Relaxed structures from a DFT study of the C54 TiSi2(001) / 7.7 Cl atoms per nm² / bcc Mo(110) junction

They can include metastable forms and reference structures, such as a clean host or a free molecule. Learned potentials proposed many of the starting structures, and made any amorphous part.

The stack (Cl6Mo57Si46Ti23), relaxed in r2SCAN under constraints:
132
Lattice="8.2254 0 0 0.3278 9.4739 0 0 0 38" pbc="T T F"
Si 0.713 1.214 6.5
Si 3.481 1.155 6.5
Ti 6.21 1.184 6.507
Si 7.676 3.523 6.5
Ti 2.179 3.553 6.507
Si 4.908 3.582 6.5
Si 3.645 5.892 6.5
Ti 6.374 5.921 6.507
Si 0.877 5.951 6.5
Ti 2.343 8.29 6.507
Si 5.072 8.319 6.5
Si 7.84 8.26 6.5
Ti 0 0 8.623
Si 2.729 0.03 8.63
Si 1.466 2.339 8.63
Ti 4.195 2.368 8.623
Si 6.923 2.398 8.63
Ti 0.164 4.737 8.623
Si 5.661 4.707 8.63
Si 2.893 4.767 8.63
Si 1.63 7.076 8.63
Ti 4.359 7.105 8.623
Si 7.087 7.135 8.63
Si 5.824 9.444 8.63
Si 2.98 7.149 10.73
Ti 8.468 7.106 10.747
Ti 4.127 0.017 10.797
Si 6.85 0.06 10.775
Si 5.6 2.345 10.805
Ti 0.089 2.359 10.818
Si 2.82 2.418 10.799
Si 1.527 4.667 10.76
Ti 4.267 4.745 10.797
Si 6.995 4.755 10.781
Si 5.742 7.067 10.754
Si 1.7 9.424 10.797
Ti 2.267 5.905 12.785
Si 3.615 8.234 12.826
Ti 2.133 1.186 12.911
Si 4.818 1.31 12.948
Si 7.725 5.926 12.863
Si 4.983 5.989 12.89
Si 0.906 8.299 12.895
Ti 6.453 8.3 12.869
Si 7.617 1.157 12.995
Si 3.578 3.525 12.984
Si 0.809 3.58 13.002
Ti 6.307 3.579 12.976
Si 0.864 5.959 14.806
Si 3.6 5.978 14.92
Ti 6.361 5.997 15.032
Si 3.422 1.12 15.113
Si 0.771 1.239 15.103
Ti 6.25 1.376 15.149
Ti 2.261 8.258 15.054
Cl 5.965 8.43 15.146
Ti 2.196 3.537 15.243
Si 4.989 3.716 15.178
Si 7.695 3.738 15.254
Si 3.731 4.892 17.049
Mo 4.27 2.317 17.227
Ti 0.778 5.333 17.207
Ti 2.083 0.815 17.312
Mo 8.111 2.31 17.306
Cl 6.894 6.624 17.322
Cl 6.214 0.657 17.474
Cl 2.251 7.925 17.458
Ti 6.262 4.3 17.586
Si 2.092 3.29 17.947
Si 0.914 1.589 19.546
Si 4.566 3.594 19.49
Si 3.636 1.285 19.562
Si 6.796 2.484 19.595
Si 7.867 4.743 19.63
Si 2.182 5.191 19.557
Cl 5.005 7.396 19.612
Cl 8.205 8.206 19.679
Mo 6.056 4.409 21.437
Mo 3.774 6.171 21.401
Mo 6.81 6.944 21.36
Mo 7.365 0.216 21.545
Mo 5.234 1.808 21.507
Mo 3.016 3.531 21.473
Mo 4.619 8.827 21.509
Mo 2.176 0.955 21.578
Mo 8.242 2.758 21.626
Mo 1.612 7.802 21.552
Mo 0.839 5.275 21.686
Mo 6.199 9.139 23.639
Mo 0.639 0.549 23.723
Mo 4.509 4.017 23.668
Mo 5.365 6.585 23.657
Mo 8.386 7.466 23.694
Mo 3.186 8.286 23.683
Mo 3.669 1.43 23.754
Mo 6.688 2.31 23.751
Mo 1.514 3.137 23.77
Mo 7.509 4.896 23.759
Mo 2.362 5.72 23.756
Mo 7.374 0.131 25.927
Mo 2.178 0.981 25.937
Mo 5.193 1.848 25.917
Mo 8.211 2.715 25.938
Mo 3.007 3.584 25.946
Mo 6.018 4.449 25.936
Mo 0.818 5.316 25.933
Mo 3.848 6.164 25.923
Mo 6.847 7.032 25.924
Mo 1.652 7.887 25.933
Mo 4.68 8.74 25.922
Mo 0.661 0.565 28.151
Mo 3.681 1.427 28.151
Mo 6.702 2.288 28.151
Mo 1.498 3.149 28.151
Mo 4.519 4.01 28.151
Mo 7.539 4.872 28.151
Mo 2.335 5.733 28.151
Mo 5.356 6.594 28.151
Mo 8.377 7.455 28.151
Mo 3.172 8.317 28.151
Mo 6.193 9.178 28.151
Mo 7.376 0.135 30.367
Mo 2.171 0.996 30.367
Mo 5.192 1.857 30.367
Mo 8.213 2.719 30.367
Mo 3.008 3.58 30.367
Mo 6.029 4.441 30.367
Mo 0.824 5.302 30.367
Mo 3.845 6.164 30.367
Mo 6.866 7.025 30.367
Mo 1.662 7.886 30.367
Mo 4.682 8.747 30.367

The stack (Cl6Mo57Si46Ti23), relaxed in r2SCAN under constraints:
132
Lattice="8.2254 0 0 0.3278 9.4739 0 0 0 38" pbc="T T F"
Si 0.713 1.214 6.5
Si 3.481 1.155 6.5
Ti 6.21 1.184 6.507
Si 7.676 3.523 6.5
Ti 2.179 3.553 6.507
Si 4.908 3.582 6.5
Si 3.645 5.892 6.5
Ti 6.374 5.921 6.507
Si 0.877 5.951 6.5
Ti 2.343 8.29 6.507
Si 5.072 8.319 6.5
Si 7.84 8.26 6.5
Ti 0 0 8.623
Si 2.729 0.03 8.63
Si 1.466 2.339 8.63
Ti 4.195 2.368 8.623
Si 6.923 2.398 8.63
Ti 0.164 4.737 8.623
Si 5.661 4.707 8.63
Si 2.893 4.767 8.63
Si 1.63 7.076 8.63
Ti 4.359 7.105 8.623
Si 7.087 7.135 8.63
Si 5.824 9.444 8.63
Si 1.402 0.022 10.724
Ti 8.462 7.089 10.728
Ti 4.13 0.013 10.788
Si 6.846 0.037 10.784
Si 5.58 2.313 10.816
Si 2.812 2.418 10.798
Ti 8.305 2.366 10.814
Si 1.54 4.684 10.793
Ti 4.257 4.723 10.792
Si 6.978 4.736 10.772
Si 5.733 7.076 10.776
Si 3.002 7.168 10.77
Si 1.037 8.34 12.688
Si 7.758 5.869 12.821
Ti 2.315 5.956 12.848
Ti 2.081 1.19 12.907
Si 5.066 5.875 12.861
Ti 6.46 8.271 12.908
Si 3.698 8.354 12.898
Si 4.791 1.209 12.99
Si 7.579 1.167 12.951
Si 3.55 3.516 13.004
Ti 6.291 3.539 12.98
Si 0.804 3.563 13.011
Si 4.128 6.873 14.733
Si 0.901 5.681 14.8
Ti 6.485 5.939 15.036
Ti 2.075 8.264 14.97
Si 3.416 0.923 15.099
Si 0.723 1.237 15.104
Ti 6.222 1.319 15.142
Si 4.894 3.663 15.15
Cl 7.399 8.308 15.109
Ti 2.149 3.368 15.267
Si 7.627 3.621 15.262
Si 3.659 4.823 16.887
Mo 4.223 2.183 17.224
Ti 0.735 5.228 17.205
Ti 2.013 0.688 17.28
Mo 8.066 2.22 17.316
Cl 6.129 0.486 17.41
Cl 6.768 6.464 17.351
Cl 1.938 7.784 17.358
Ti 6.133 4.166 17.568
Si 2.071 3.179 17.942
Si 3.548 1.164 19.542
Si 0.831 1.467 19.527
Si 4.437 3.512 19.453
Si 2.097 5.093 19.547
Si 6.665 2.321 19.565
Si 7.797 4.545 19.583
Cl 4.89 7.278 19.587
Cl 8.092 8.074 19.67
Mo 6.697 6.818 21.34
Mo 5.962 4.27 21.393
Mo 3.682 6.036 21.38
Mo 7.26 0.088 21.525
Mo 5.126 1.68 21.491
Mo 2.911 3.397 21.452
Mo 1.508 7.666 21.526
Mo 4.516 8.693 21.497
Mo 2.077 0.817 21.555
Mo 8.138 2.618 21.603
Mo 0.733 5.139 21.654
Mo 4.404 3.884 23.644
Mo 5.263 6.45 23.636
Mo 6.094 9.007 23.621
Mo 0.535 0.415 23.701
Mo 3.564 1.297 23.735
Mo 6.582 2.179 23.727
Mo 1.408 3.004 23.746
Mo 7.402 4.763 23.733
Mo 2.255 5.585 23.732
Mo 8.283 7.331 23.667
Mo 3.081 8.152 23.663
Mo 2.071 0.849 25.915
Mo 5.086 1.717 25.896
Mo 8.104 2.583 25.915
Mo 2.9 3.453 25.923
Mo 5.912 4.317 25.913
Mo 0.71 5.184 25.909
Mo 3.741 6.032 25.901
Mo 6.741 6.9 25.902
Mo 1.545 7.755 25.911
Mo 4.574 8.608 25.901
Mo 7.596 9.472 25.904
Mo 0.551 0.436 28.129
Mo 3.572 1.297 28.129
Mo 6.593 2.158 28.129
Mo 1.388 3.02 28.129
Mo 4.409 3.881 28.129
Mo 7.43 4.742 28.129
Mo 2.226 5.603 28.129
Mo 5.246 6.465 28.129
Mo 8.267 7.326 28.129
Mo 3.063 8.187 28.129
Mo 6.084 9.048 28.129
Mo 7.266 0.005 30.346
Mo 2.062 0.866 30.346
Mo 5.083 1.728 30.346
Mo 8.103 2.589 30.346
Mo 2.899 3.45 30.346
Mo 5.92 4.311 30.346
Mo 0.715 5.173 30.346
Mo 3.736 6.034 30.346
Mo 6.757 6.895 30.346
Mo 1.552 7.756 30.346
Mo 4.573 8.618 30.346

The stack (Cl6Mo57Si44Ti22), relaxed in r2SCAN under constraints:
129
Lattice="8.2254 0 0 0.3278 9.4739 0 0 0 38" pbc="T T F"
Si 0.713 1.214 6.5
Si 3.481 1.155 6.5
Ti 6.21 1.184 6.507
Si 7.676 3.523 6.5
Ti 2.179 3.553 6.507
Si 4.908 3.582 6.5
Si 3.645 5.892 6.5
Ti 6.374 5.921 6.507
Si 0.877 5.951 6.5
Ti 2.343 8.29 6.507
Si 5.072 8.319 6.5
Si 7.84 8.26 6.5
Ti 0 0 8.623
Si 2.729 0.03 8.63
Si 1.466 2.339 8.63
Ti 4.195 2.368 8.623
Si 6.923 2.398 8.63
Ti 0.164 4.737 8.623
Si 5.661 4.707 8.63
Si 2.893 4.767 8.63
Si 1.63 7.076 8.63
Ti 4.359 7.105 8.623
Si 7.087 7.135 8.63
Si 5.824 9.444 8.63
Ti 4.118 0.015 10.78
Si 6.842 0.043 10.789
Si 5.581 2.327 10.802
Si 2.815 2.413 10.771
Ti 8.306 2.359 10.807
Si 1.537 4.683 10.757
Ti 4.269 4.74 10.776
Si 7 4.769 10.784
Ti 0.249 7.097 10.755
Si 5.751 7.086 10.77
Si 3 7.172 10.762
Si 1.698 9.425 10.783
Ti 2.256 5.92 12.806
Ti 2.099 1.213 12.862
Ti 6.279 3.573 12.937
Si 7.757 5.919 12.895
Si 4.98 5.978 12.875
Si 0.962 8.326 12.878
Si 3.717 8.283 12.915
Ti 6.468 8.297 12.932
Si 7.592 1.146 12.968
Si 4.81 1.228 12.954
Si 3.563 3.536 12.952
Si 0.8 3.586 12.957
Si 0.918 5.864 14.937
Si 3.687 5.938 14.908
Si 3.45 1.019 15.03
Si 0.761 1.199 15.04
Ti 6.348 5.934 14.992
Si 7.689 3.614 15.066
Si 4.807 3.653 15.106
Ti 2.326 8.182 15.068
Ti 6.232 1.31 15.157
Ti 2.172 3.472 15.157
Cl 6.553 8.35 15.348
Mo 4.25 2.228 17.105
Mo 8.194 2.428 17.194
Ti 0.204 4.994 17.178
Ti 2.09 0.831 17.254
Cl 6.284 5.919 17.351
Cl 2.249 7.952 17.452
Cl 6.287 0.951 17.615
Si 2.234 3.437 17.762
Si 0.939 1.85 19.449
Si 4.472 3.359 19.381
Si 7.421 3.818 19.437
Si 3.438 1.062 19.473
Si 1.818 5.052 19.495
Cl 4.677 7.075 19.514
Cl 7.853 7.958 19.538
Mo 2.63 3.21 21.311
Mo 3.459 5.829 21.29
Mo 6.418 6.643 21.273
Mo 1.824 0.598 21.441
Mo 5.709 4.049 21.391
Mo 1.247 7.451 21.383
Mo 4.26 8.504 21.396
Mo 4.862 1.513 21.465
Mo 7.851 2.316 21.516
Mo 0.398 4.92 21.477
Mo 7.305 9.332 21.48
Mo 4.995 6.246 23.548
Mo 0.281 0.19 23.6
Mo 3.302 1.093 23.608
Mo 1.127 2.798 23.616
Mo 4.125 3.694 23.585
Mo 7.147 4.55 23.633
Mo 1.972 5.369 23.595
Mo 8.026 7.105 23.564
Mo 2.816 7.941 23.559
Mo 5.83 8.807 23.551
Mo 6.309 1.96 23.659
Mo 1.8 0.641 25.816
Mo 4.816 1.507 25.809
Mo 7.839 2.369 25.813
Mo 2.633 3.239 25.811
Mo 5.643 4.107 25.817
Mo 0.442 4.965 25.803
Mo 3.465 5.824 25.805
Mo 6.476 6.683 25.802
Mo 1.28 7.535 25.805
Mo 4.299 8.398 25.8
Mo 7.328 9.253 25.815
Mo 0.284 0.22 28.029
Mo 3.305 1.081 28.029
Mo 6.326 1.943 28.029
Mo 1.121 2.804 28.029
Mo 4.142 3.665 28.029
Mo 7.163 4.526 28.029
Mo 1.958 5.388 28.029
Mo 4.979 6.249 28.029
Mo 8 7.11 28.029
Mo 2.796 7.972 28.029
Mo 5.816 8.833 28.029
Mo 1.794 0.651 30.246
Mo 4.815 1.512 30.246
Mo 7.836 2.373 30.246
Mo 2.632 3.235 30.246
Mo 5.652 4.096 30.246
Mo 0.448 4.957 30.246
Mo 3.469 5.818 30.246
Mo 6.49 6.68 30.246
Mo 1.285 7.541 30.246
Mo 4.306 8.402 30.246
Mo 7.327 9.263 30.246

The stack (Cl6Mo58Si48Ti24), relaxed in r2SCAN under constraints:
136
Lattice="8.2254 0 0 0.3278 9.4739 0 0 0 38" pbc="T T F"
Si 0.713 1.214 6.5
Si 3.481 1.155 6.5
Ti 6.21 1.184 6.507
Si 7.676 3.523 6.5
Ti 2.179 3.553 6.507
Si 4.908 3.582 6.5
Si 3.645 5.892 6.5
Ti 6.374 5.921 6.507
Si 0.877 5.951 6.5
Ti 2.343 8.29 6.507
Si 5.072 8.319 6.5
Si 7.84 8.26 6.5
Ti 0 0 8.623
Si 2.729 0.03 8.63
Si 1.466 2.339 8.63
Ti 4.195 2.368 8.623
Si 6.923 2.398 8.63
Ti 0.164 4.737 8.623
Si 5.661 4.707 8.63
Si 2.893 4.767 8.63
Si 1.63 7.076 8.63
Ti 4.359 7.105 8.623
Si 7.087 7.135 8.63
Si 5.824 9.444 8.63
Si 6.846 0.033 10.736
Ti 0.09 2.386 10.756
Si 2.82 2.418 10.78
Si 5.594 2.37 10.76
Si 1.552 4.701 10.799
Ti 4.279 4.742 10.792
Si 7.002 4.777 10.793
Si 5.73 7.038 10.769
Si 2.966 7.132 10.798
Ti 8.466 7.103 10.784
Si 1.716 9.432 10.773
Ti 4.435 9.457 10.762
Si 4.886 1.226 12.801
Si 7.582 1.164 12.819
Ti 6.468 8.295 12.839
Ti 2.104 1.189 12.889
Si 3.57 3.536 12.937
Si 0.767 3.578 12.916
Ti 6.288 3.561 12.946
Si 7.728 5.9 12.938
Si 4.996 5.958 12.938
Si 0.973 8.3 12.922
Si 3.73 8.269 12.944
Ti 2.26 5.919 12.963
Si 0.569 1.178 14.869
Si 3.655 1.261 14.856
Ti 6.211 1.242 15.035
Si 5.179 8.371 14.976
Si 7.836 8.372 14.957
Ti 2.174 3.565 15.052
Si 0.809 5.878 15.076
Si 3.661 5.85 15.112
Ti 2.334 8.286 15.147
Si 7.641 3.443 15.165
Si 4.903 3.508 15.22
Ti 6.36 5.896 15.151
Si 2.189 6.406 17.088
Mo 8.12 7.182 17.053
Mo 4.465 7.273 17.079
Cl 3.206 9.462 17.175
Cl 6.065 0.838 17.316
Cl 2.124 2.917 17.407
Ti 0.319 4.569 17.351
Mo 6.248 3.264 17.478
Ti 3.958 4.585 17.489
Si 6.286 5.77 17.813
Cl 0.555 8.921 18.798
Ti 6.643 7.941 19.31
Ti 1.235 6.709 19.572
Si 7.355 2.355 19.803
Si 3.978 7.09 19.778
Cl 4.902 0.229 19.922
Si 5.165 3.455 19.87
Cl 2.356 1.624 20.133
Si 0.263 4.42 20.096
Si 3.07 4.84 20.083
Si 6.198 5.736 20.21
Mo 6.016 1.313 21.822
Mo 0.727 2.193 21.838
Mo 5.487 8.047 21.799
Mo 3.712 2.967 21.89
Mo 7.745 6.457 21.931
Mo 2.514 7.257 21.918
Mo 8.517 8.957 21.896
Mo 2.948 0.282 22.021
Mo 6.789 3.851 21.989
Mo 1.622 4.724 22.102
Mo 4.614 5.497 22.067
Mo 4.466 0.781 24.075
Mo 7.482 1.68 24.117
Mo 7.012 8.587 24.052
Mo 1.773 9.419 24.057
Mo 2.271 2.509 24.155
Mo 5.297 3.355 24.162
Mo 8.31 4.246 24.197
Mo 3.141 5.098 24.212
Mo 6.165 5.994 24.178
Mo 0.96 6.837 24.177
Mo 3.992 7.673 24.158
Mo 2.968 0.362 26.346
Mo 5.996 1.217 26.346
Mo 0.788 2.07 26.343
Mo 5.474 8.132 26.346
Mo 3.808 2.929 26.353
Mo 6.823 3.807 26.364
Mo 1.62 4.67 26.379
Mo 4.647 5.528 26.37
Mo 7.655 6.417 26.358
Mo 2.451 7.276 26.353
Mo 8.491 8.982 26.353
Mo 4.476 0.794 28.575
Mo 7.497 1.655 28.575
Mo 2.292 2.516 28.575
Mo 5.313 3.378 28.575
Mo 8.334 4.239 28.575
Mo 3.129 5.1 28.575
Mo 6.15 5.961 28.575
Mo 0.945 6.823 28.575
Mo 3.966 7.684 28.575
Mo 6.987 8.545 28.575
Mo 1.783 9.406 28.575
Mo 2.965 0.363 30.792
Mo 5.986 1.224 30.792
Mo 0.782 2.086 30.792
Mo 3.802 2.947 30.792
Mo 6.823 3.808 30.792
Mo 1.619 4.67 30.792
Mo 4.64 5.531 30.792
Mo 7.66 6.392 30.792
Mo 2.456 7.253 30.792
Mo 5.477 8.115 30.792
Mo 8.498 8.976 30.792

The stack (Cl6Mo59Si48Ti24), relaxed in r2SCAN under constraints:
137
Lattice="8.2254 0 0 0.3278 9.4739 0 0 0 38" pbc="T T F"
Si 0.713 1.214 6.5
Si 3.481 1.155 6.5
Ti 6.21 1.184 6.507
Si 7.676 3.523 6.5
Ti 2.179 3.553 6.507
Si 4.908 3.582 6.5
Si 3.645 5.892 6.5
Ti 6.374 5.921 6.507
Si 0.877 5.951 6.5
Ti 2.343 8.29 6.507
Si 5.072 8.319 6.5
Si 7.84 8.26 6.5
Ti 0 0 8.623
Si 2.729 0.03 8.63
Si 1.466 2.339 8.63
Ti 4.195 2.368 8.623
Si 6.923 2.398 8.63
Ti 0.164 4.737 8.623
Si 5.661 4.707 8.63
Si 2.893 4.767 8.63
Si 1.63 7.076 8.63
Ti 4.359 7.105 8.623
Si 7.087 7.135 8.63
Si 5.824 9.444 8.63
Si 6.831 0.003 10.728
Ti 0.095 2.385 10.75
Si 2.821 2.432 10.775
Si 5.592 2.36 10.76
Si 1.558 4.707 10.803
Ti 4.283 4.738 10.8
Si 7.005 4.774 10.805
Si 5.737 7.037 10.771
Si 2.963 7.124 10.794
Ti 8.467 7.096 10.787
Si 1.702 9.425 10.765
Ti 4.43 9.46 10.77
Si 7.543 1.145 12.77
Si 4.833 1.228 12.825
Ti 2.084 1.184 12.85
Si 0.784 3.584 12.925
Si 5.013 5.963 12.948
Si 3.708 8.249 12.925
Si 0.957 8.306 12.927
Ti 6.436 8.29 12.86
Si 3.591 3.538 12.954
Ti 6.31 3.539 12.96
Ti 2.269 5.92 12.972
Si 7.757 5.895 12.959
Si 0.539 1.204 14.781
Si 3.549 1.052 14.873
Ti 6.214 1.238 14.946
Si 5.074 8.298 15.024
Si 7.794 8.314 14.959
Ti 2.217 3.533 15.077
Si 3.729 5.841 15.133
Si 0.844 5.905 15.103
Ti 2.302 8.273 15.131
Si 7.725 3.513 15.207
Si 4.985 3.595 15.189
Ti 6.38 5.888 15.181
Mo 4.366 1.96 16.961
Si 2.309 6.372 17.148
Mo 4.504 7.256 17.184
Mo 8.346 7.289 17.186
Cl 6.583 1.095 17.259
Cl 2.083 2.708 17.333
Cl 1.399 9.398 17.277
Ti 0.535 4.635 17.393
Ti 3.988 4.511 17.52
Si 6.418 5.923 17.75
Mo 6.431 3.468 17.856
Cl 4.446 9.341 18.391
Ti 2.261 8.286 19.192
Ti 6.3 7.785 19.582
Si 0.422 6.472 19.687
Si 4.824 2.895 19.795
Si 3.952 6.545 19.805
Cl 7.161 0.32 19.931
Si 8.215 3.897 19.87
Si 2.66 4.409 19.901
Si 5.998 5.07 19.887
Cl 1.957 1.099 19.997
Mo 2.134 6.649 21.715
Mo 3.508 2.354 21.825
Mo 6.547 3.217 21.836
Mo 7.394 5.79 21.814
Mo 8.145 8.298 21.78
Mo 5.637 0.665 21.857
Mo 0.455 1.566 21.913
Mo 4.352 4.894 21.874
Mo 5.094 7.491 21.901
Mo 2.981 9.16 21.887
Mo 1.341 4.058 21.973
Mo 4.139 0.179 24.045
Mo 7.142 1.024 24.007
Mo 1.928 1.886 24.05
Mo 4.962 2.751 24.043
Mo 6.687 7.922 24.022
Mo 1.465 8.775 23.993
Mo 7.97 3.631 24.09
Mo 2.82 4.487 24.095
Mo 5.832 5.341 24.056
Mo 0.639 6.208 24.052
Mo 3.646 7.055 24.07
Mo 5.657 0.598 26.251
Mo 0.454 1.458 26.258
Mo 3.48 2.318 26.272
Mo 6.501 3.18 26.265
Mo 1.298 4.042 26.274
Mo 4.324 4.904 26.27
Mo 7.335 5.782 26.266
Mo 2.126 6.638 26.26
Mo 5.144 7.492 26.265
Mo 8.165 8.357 26.26
Mo 2.96 9.217 26.259
Mo 4.147 0.169 28.484
Mo 7.168 1.031 28.484
Mo 1.963 1.892 28.484
Mo 4.984 2.753 28.484
Mo 8.005 3.614 28.484
Mo 2.8 4.476 28.484
Mo 5.821 5.337 28.484
Mo 0.617 6.198 28.484
Mo 3.637 7.059 28.484
Mo 6.658 7.921 28.484
Mo 1.454 8.782 28.484
Mo 5.657 0.6 30.701
Mo 0.453 1.461 30.701
Mo 3.474 2.322 30.701
Mo 6.494 3.184 30.701
Mo 1.29 4.045 30.701
Mo 4.311 4.906 30.701
Mo 7.332 5.767 30.701
Mo 2.127 6.629 30.701
Mo 5.148 7.49 30.701
Mo 8.169 8.351 30.701
Mo 2.964 9.213 30.701

One of the parted halves (Cl4Mo3Si42Ti22), relaxed in r2SCAN with the first 24 atoms held:
71
Lattice="8.2254 0 0 0.3278 9.4739 0 0 0 38" pbc="T T F"
Si 0.713 1.214 6.5
Si 3.481 1.155 6.5
Ti 6.21 1.184 6.507
Si 7.676 3.523 6.5
Ti 2.179 3.553 6.507
Si 4.908 3.582 6.5
Si 3.645 5.892 6.5
Ti 6.374 5.921 6.507
Si 0.877 5.951 6.5
Ti 2.343 8.29 6.507
Si 5.072 8.319 6.5
Si 7.84 8.26 6.5
Ti 0 0 8.623
Si 2.729 0.03 8.63
Si 1.466 2.339 8.63
Ti 4.195 2.368 8.623
Si 6.923 2.398 8.63
Ti 0.164 4.737 8.623
Si 5.661 4.707 8.63
Si 2.893 4.767 8.63
Si 1.63 7.076 8.63
Ti 4.359 7.105 8.623
Si 7.087 7.135 8.63
Si 5.824 9.444 8.63
Ti 4.114 0 10.775
Si 6.843 0.048 10.759
Si 5.591 2.341 10.778
Si 2.823 2.426 10.767
Ti 8.306 2.375 10.782
Si 1.552 4.701 10.791
Ti 4.282 4.742 10.785
Si 7.001 4.78 10.789
Si 5.737 7.044 10.769
Si 2.968 7.133 10.782
Ti 8.464 7.102 10.774
Si 1.708 9.437 10.757
Ti 2.096 1.197 12.847
Ti 6.442 8.301 12.848
Si 4.836 1.239 12.898
Si 7.571 1.169 12.92
Si 3.569 3.529 12.932
Si 0.792 3.588 12.92
Ti 6.292 3.557 12.93
Ti 2.253 5.929 12.942
Si 4.993 5.948 12.938
Si 7.749 5.901 12.94
Si 0.975 8.311 12.885
Si 3.713 8.29 12.913
Si 7.843 8.365 14.894
Si 0.686 1.187 14.966
Si 3.529 1.176 14.959
Si 5.082 8.365 14.979
Si 4.892 3.445 15.129
Si 7.674 3.455 15.137
Ti 2.183 3.563 15.082
Si 0.882 5.933 15.103
Si 3.618 5.913 15.072
Ti 6.39 5.911 15.146
Ti 2.327 8.306 15.065
Ti 6.207 1.188 15.194
Mo 8.079 7.282 16.996
Mo 4.465 7.376 17.097
Ti 4.076 4.682 17.233
Si 2.159 6.691 17.214
Mo 6.359 3.405 17.271
Ti 0.336 4.66 17.343
Cl 6.371 0.979 17.615
Cl 2.318 3.082 17.628
Si 6.266 5.844 17.746
Cl 4.283 8.599 19.044
Cl 7.781 3.462 19.32

One of the parted halves (Cl2Mo55Si6Ti2), relaxed in r2SCAN with the first 22 atoms held:
65
Lattice="8.2254 0 0 0.3278 9.4739 0 0 0 38" pbc="T T F"
Mo 4.194 0.141 28.452
Mo 7.215 1.002 28.452
Mo 2.01 1.863 28.452
Mo 5.031 2.724 28.452
Mo 8.052 3.586 28.452
Mo 2.847 4.447 28.452
Mo 5.868 5.308 28.452
Mo 0.664 6.169 28.452
Mo 3.685 7.031 28.452
Mo 6.705 7.892 28.452
Mo 1.501 8.753 28.452
Mo 5.704 0.571 30.669
Mo 0.5 1.433 30.669
Mo 3.521 2.294 30.669
Mo 6.542 3.155 30.669
Mo 1.337 4.016 30.669
Mo 4.358 4.878 30.669
Mo 7.379 5.739 30.669
Mo 2.174 6.6 30.669
Mo 5.195 7.461 30.669
Mo 8.216 8.323 30.669
Mo 3.011 9.184 30.669
Cl 8.322 8.394 17.529
Ti 6.76 7.919 19.486
Ti 1.611 8.453 19.498
Si 5.191 2.194 19.726
Si 3.738 6.897 19.847
Si 4.46 9.373 19.848
Cl 1.827 2.763 19.89
Si 5.799 5.545 19.86
Si 7.253 0.91 19.968
Si 0.602 6.244 20.033
Mo 3.503 2.248 21.705
Mo 6.533 3.112 21.743
Mo 8.235 8.334 21.748
Mo 0.578 1.47 21.767
Mo 1.281 4.136 21.819
Mo 4.336 4.896 21.807
Mo 5.224 7.481 21.848
Mo 5.701 0.546 21.896
Mo 7.342 5.722 21.89
Mo 2.204 6.597 21.905
Mo 3.018 9.126 21.863
Mo 4.18 0.149 24.045
Mo 7.229 0.997 24.024
Mo 2.037 1.863 23.995
Mo 5.053 2.724 23.969
Mo 8.067 3.571 23.969
Mo 2.836 4.405 23.985
Mo 5.841 5.289 24.016
Mo 6.724 7.889 24.045
Mo 1.479 8.77 24.033
Mo 0.647 6.189 24.057
Mo 3.697 7.026 24.059
Mo 5.705 0.582 26.227
Mo 0.498 1.443 26.231
Mo 3.513 2.295 26.225
Mo 6.537 3.156 26.226
Mo 1.339 4.014 26.215
Mo 4.36 4.864 26.229
Mo 7.379 5.726 26.236
Mo 2.179 6.592 26.233
Mo 5.2 7.458 26.236
Mo 8.216 8.329 26.241
Mo 3.01 9.186 26.234

One of the parted halves (Cl5Mo3Si42Ti22), relaxed in r2SCAN with the first 24 atoms held:
72
Lattice="8.2254 0 0 0.3278 9.4739 0 0 0 38" pbc="T T F"
Si 0.713 1.214 6.5
Si 3.481 1.155 6.5
Ti 6.21 1.184 6.507
Si 7.676 3.523 6.5
Ti 2.179 3.553 6.507
Si 4.908 3.582 6.5
Si 3.645 5.892 6.5
Ti 6.374 5.921 6.507
Si 0.877 5.951 6.5
Ti 2.343 8.29 6.507
Si 5.072 8.319 6.5
Si 7.84 8.26 6.5
Ti 0 0 8.623
Si 2.729 0.03 8.63
Si 1.466 2.339 8.63
Ti 4.195 2.368 8.623
Si 6.923 2.398 8.63
Ti 0.164 4.737 8.623
Si 5.661 4.707 8.63
Si 2.893 4.767 8.63
Si 1.63 7.076 8.63
Ti 4.359 7.105 8.623
Si 7.087 7.135 8.63
Si 5.824 9.444 8.63
Ti 4.116 -0.001 10.777
Si 6.843 0.042 10.756
Si 5.593 2.347 10.779
Si 2.825 2.428 10.772
Ti 8.306 2.373 10.776
Si 1.551 4.699 10.792
Ti 4.282 4.743 10.784
Si 6.999 4.773 10.795
Si 5.735 7.036 10.771
Si 2.968 7.131 10.782
Ti 8.463 7.097 10.771
Si 1.711 9.439 10.759
Ti 6.441 8.293 12.844
Ti 2.106 1.195 12.856
Si 4.856 1.236 12.895
Si 7.559 1.165 12.905
Si 3.588 3.528 12.928
Si 0.779 3.583 12.914
Ti 2.257 5.926 12.945
Si 4.984 5.95 12.944
Si 7.749 5.9 12.939
Si 0.981 8.303 12.875
Si 3.713 8.284 12.912
Ti 6.29 3.557 12.952
Si 0.656 1.182 14.928
Si 3.574 1.189 14.947
Si 7.85 8.361 14.873
Ti 2.182 3.557 15.043
Si 5.074 8.367 14.973
Si 0.874 5.929 15.102
Si 3.607 5.882 15.115
Ti 6.389 5.919 15.134
Ti 2.325 8.296 15.06
Ti 6.229 1.191 15.217
Si 7.675 3.439 15.171
Si 4.89 3.451 15.195
Mo 8.092 7.319 16.981
Mo 4.445 7.418 17.098
Si 2.167 6.651 17.215
Ti 0.314 4.662 17.347
Cl 2.154 2.994 17.422
Mo 6.296 3.45 17.351
Ti 4.029 4.632 17.393
Cl 6.552 0.946 17.596
Si 6.26 5.907 17.71
Cl 4.29 8.709 18.979
Cl 4.633 3.392 19.312
Cl 7.947 3.58 19.352
